Relaxed structures: Sr2AlNbO6

A uniaxial stress strained Sr2AlNbO6 along [001]. Positive strain is tensile. The atoms and the rest of the lattice relaxed, so that the only stress is the imposed one.

Sr2AlNbO6 (P4/mmm), relaxed in HSE06 (VASP):
{"group": "P4/mmm", "cell": {"a": 3.919, "c": 7.79}, "sites": [["Al", "1c", 0.5, 0.5, 0], ["Nb", "1d", 0.5, 0.5, 0.5], ["O", "2e", 0, 0.5, 0.5], ["O", "2f", 0, 0.5, 0], ["O", "2h", 0.5, 0.5, 0.2507], ["Sr", "2g", 0, 0, 0.2171]]}

Sr2AlNbO6 (P4/mmm), -2% uniaxial strain along [001], relaxed in HSE06 (VASP):
{"group": "P4/mmm", "cell": {"a": 3.938, "c": 7.635}, "sites": [["Al", "1c", 0.5, 0.5, 0], ["Nb", "1d", 0.5, 0.5, 0.5], ["O", "2e", 0, 0.5, 0.5], ["O", "2f", 0, 0.5, 0], ["O", "2h", 0.5, 0.5, 0.2487], ["Sr", "2g", 0, 0, 0.2183]]}

Sr2AlNbO6 (P4/mmm), -2% uniaxial strain along [001], relaxed in PBEsol (Quantum ESPRESSO):
{"group": "P4/mmm", "cell": {"a": 3.938, "c": 7.62}, "sites": [["Al", "1c", 0.5, 0.5, 0], ["Nb", "1d", 0.5, 0.5, 0.5], ["O", "2e", 0, 0.5, 0.5], ["O", "2f", 0, 0.5, 0], ["O", "2h", 0.5, 0.5, 0.2471], ["Sr", "2g", 0, 0, 0.2184]]}

Sr2AlNbO6 (P4/mmm), -2% uniaxial strain along [001], relaxed in r2SCAN (VASP):
{"group": "P4/mmm", "cell": {"a": 3.95, "c": 7.637}, "sites": [["Al", "1c", 0.5, 0.5, 0], ["Nb", "1d", 0.5, 0.5, 0.5], ["O", "2e", 0, 0.5, 0.5], ["O", "2f", 0, 0.5, 0], ["O", "2h", 0.5, 0.5, 0.2472], ["Sr", "2g", 0, 0, 0.219]]}

Sr2AlNbO6 (P4/mmm), -1% uniaxial strain along [001], relaxed in HSE06 (VASP):
{"group": "P4/mmm", "cell": {"a": 3.928, "c": 7.713}, "sites": [["Al", "1c", 0.5, 0.5, 0], ["Nb", "1d", 0.5, 0.5, 0.5], ["O", "2e", 0, 0.5, 0.5], ["O", "2f", 0, 0.5, 0], ["O", "2h", 0.5, 0.5, 0.2497], ["Sr", "2g", 0, 0, 0.2177]]}

Sr2AlNbO6 (P4/mmm), -1% uniaxial strain along [001], relaxed in PBEsol (Quantum ESPRESSO):
{"group": "P4/mmm", "cell": {"a": 3.929, "c": 7.698}, "sites": [["Al", "1c", 0.5, 0.5, 0], ["Nb", "1d", 0.5, 0.5, 0.5], ["O", "2e", 0, 0.5, 0.5], ["O", "2f", 0, 0.5, 0], ["O", "2h", 0.5, 0.5, 0.248], ["Sr", "2g", 0, 0, 0.2177]]}

Sr2AlNbO6 (P4/mmm), -1% uniaxial strain along [001], relaxed in r2SCAN (VASP):
{"group": "P4/mmm", "cell": {"a": 3.941, "c": 7.714}, "sites": [["Al", "1c", 0.5, 0.5, 0], ["Nb", "1d", 0.5, 0.5, 0.5], ["O", "2e", 0, 0.5, 0.5], ["O", "2f", 0, 0.5, 0], ["O", "2h", 0.5, 0.5, 0.2481], ["Sr", "2g", 0, 0, 0.2184]]}

Sr2AlNbO6 (P4/mmm), +1% uniaxial strain along [001], relaxed in HSE06 (VASP):
{"group": "P4/mmm", "cell": {"a": 3.91, "c": 7.869}, "sites": [["Al", "1c", 0.5, 0.5, 0], ["Nb", "1d", 0.5, 0.5, 0.5], ["O", "2e", 0, 0.5, 0.5], ["O", "2f", 0, 0.5, 0], ["O", "2h", 0.5, 0.5, 0.2518], ["Sr", "2g", 0, 0, 0.2166]]}

Sr2AlNbO6 (P4/mmm), +1% uniaxial strain along [001], relaxed in PBEsol (Quantum ESPRESSO):
{"group": "P4/mmm", "cell": {"a": 3.912, "c": 7.854}, "sites": [["Al", "1c", 0.5, 0.5, 0], ["Nb", "1d", 0.5, 0.5, 0.5], ["O", "2e", 0, 0.5, 0.5], ["O", "2f", 0, 0.5, 0], ["O", "2h", 0.5, 0.5, 0.2499], ["Sr", "2g", 0, 0, 0.2165]]}

Sr2AlNbO6 (P4/mmm), +1% uniaxial strain along [001], relaxed in r2SCAN (VASP):
{"group": "P4/mmm", "cell": {"a": 3.923, "c": 7.87}, "sites": [["Al", "1c", 0.5, 0.5, 0], ["Nb", "1d", 0.5, 0.5, 0.5], ["O", "2e", 0, 0.5, 0.5], ["O", "2f", 0, 0.5, 0], ["O", "2h", 0.5, 0.5, 0.2501], ["Sr", "2g", 0, 0, 0.2172]]}

Sr2AlNbO6 (P4/mmm), +2% uniaxial strain along [001], relaxed in HSE06 (VASP):
{"group": "P4/mmm", "cell": {"a": 3.902, "c": 7.947}, "sites": [["Al", "1c", 0.5, 0.5, 0], ["Nb", "1d", 0.5, 0.5, 0.5], ["O", "2e", 0, 0.5, 0.5], ["O", "2f", 0, 0.5, 0], ["O", "2h", 0.5, 0.5, 0.2528], ["Sr", "2g", 0, 0, 0.2161]]}

Sr2AlNbO6 (P4/mmm), +2% uniaxial strain along [001], relaxed in PBEsol (Quantum ESPRESSO):
{"group": "P4/mmm", "cell": {"a": 3.904, "c": 7.931}, "sites": [["Al", "1c", 0.5, 0.5, 0], ["Nb", "1d", 0.5, 0.5, 0.5], ["O", "2e", 0, 0.5, 0.5], ["O", "2f", 0, 0.5, 0], ["O", "2h", 0.5, 0.5, 0.2509], ["Sr", "2g", 0, 0, 0.2159]]}

Sr2AlNbO6 (P4/mmm), +2% uniaxial strain along [001], relaxed in r2SCAN (VASP):
{"group": "P4/mmm", "cell": {"a": 3.914, "c": 7.948}, "sites": [["Al", "1c", 0.5, 0.5, 0], ["Nb", "1d", 0.5, 0.5, 0.5], ["O", "2e", 0, 0.5, 0.5], ["O", "2f", 0, 0.5, 0], ["O", "2h", 0.5, 0.5, 0.2511], ["Sr", "2g", 0, 0, 0.2167]]}

Sr2AlNbO6 (P4/mmm), +2% uniaxial strain along [001], other dimensions held, relaxed in HSE06 (VASP):
{"group": "P4/mmm", "cell": {"a": 3.92, "c": 7.947}, "sites": [["Al", "1c", 0.5, 0.5, 0], ["Nb", "1d", 0.5, 0.5, 0.5], ["O", "2e", 0, 0.5, 0.5], ["O", "2f", 0, 0.5, 0], ["O", "2h", 0.5, 0.5, 0.2529], ["Sr", "2g", 0, 0, 0.2161]]}

Sr2AlNbO6 (P4/mmm), +2% uniaxial strain along [001], other dimensions held, relaxed in PBEsol (Quantum ESPRESSO):
{"group": "P4/mmm", "cell": {"a": 3.921, "c": 7.931}, "sites": [["Al", "1c", 0.5, 0.5, 0], ["Nb", "1d", 0.5, 0.5, 0.5], ["O", "2e", 0, 0.5, 0.5], ["O", "2f", 0, 0.5, 0], ["O", "2h", 0.5, 0.5, 0.251], ["Sr", "2g", 0, 0, 0.2158]]}

Sr2AlNbO6 (P4/mmm), +2% uniaxial strain along [001], other dimensions held, relaxed in r2SCAN (VASP):
{"group": "P4/mmm", "cell": {"a": 3.932, "c": 7.948}, "sites": [["Al", "1c", 0.5, 0.5, 0], ["Nb", "1d", 0.5, 0.5, 0.5], ["O", "2e", 0, 0.5, 0.5], ["O", "2f", 0, 0.5, 0], ["O", "2h", 0.5, 0.5, 0.2511], ["Sr", "2g", 0, 0, 0.2166]]}
